Relaxed structures: P-3m1 Tm2O2S(0001) on I4/mcm SrS2(100)

4 cells of Tm2O2S(0001) on 1 of SrS2(100), with [1-100] along [010]; the film is strained by +3.0% and −4.9% in the plane and +0.9% along its normal. The learned potential PET-MAD placed the film on the substrate, for up to three pairs of terminations. DFT then relaxed up to 6 Å on each side of the interface, with the rest of the substrate held and the rest of the film rigid, and the same atoms of each slab alone.

The strained slab of P-3m1 Tm2O2S(0001) alone (24 O, 12 S and 24 Tm atoms), relaxed in r2SCAN+rVV10:
60
Lattice="6.1029 0 0 0 7.6353 0 0 0 32" pbc="T T F"
O 4.367 0.16 7.029
O 1.315 2.069 7.029
O 4.367 3.977 7.029
O 1.315 5.886 7.029
Tm 2.293 0.16 7.631
Tm 5.345 2.069 7.631
Tm 2.293 3.978 7.631
Tm 5.345 5.886 7.631
S 0.264 0.159 9.485
S 3.316 2.068 9.485
S 0.264 3.977 9.485
S 3.316 5.886 9.485
Tm 4.34 0.16 11.342
Tm 1.289 2.068 11.342
Tm 4.34 3.977 11.342
Tm 1.289 5.886 11.342
O 2.249 0.16 11.919
O 5.301 2.068 11.919
O 2.249 3.977 11.919
O 5.301 5.886 11.919
O 4.397 0.16 13.593
O 1.346 2.069 13.593
O 4.397 3.977 13.593
O 1.346 5.886 13.593
Tm 2.3 0.16 14.174
Tm 5.352 2.068 14.174
Tm 2.3 3.977 14.174
Tm 5.352 5.886 14.174
S 0.273 0.159 16.027
S 3.324 2.067 16.027
S 0.273 3.976 16.027
S 3.324 5.885 16.027
Tm 4.348 0.158 17.879
Tm 1.297 2.067 17.879
Tm 4.348 3.976 17.879
Tm 1.297 5.885 17.879
O 2.251 0.159 18.461
O 5.302 2.068 18.461
O 2.251 3.977 18.461
O 5.302 5.886 18.461
O 4.397 0.16 20.129
O 1.346 2.069 20.129
O 4.397 3.977 20.129
O 1.346 5.886 20.129
Tm 2.297 0.158 20.763
Tm 5.348 2.067 20.763
Tm 2.297 3.976 20.763
Tm 5.348 5.885 20.763
S 0.265 0.16 22.663
S 3.317 2.068 22.663
S 0.265 3.977 22.663
S 3.317 5.886 22.663
Tm 4.343 0.156 24.572
Tm 1.292 2.064 24.572
Tm 4.343 3.973 24.572
Tm 1.292 5.882 24.572
O 2.259 0.157 25.209
O 5.31 2.066 25.209
O 2.259 3.975 25.209
O 5.31 5.884 25.209
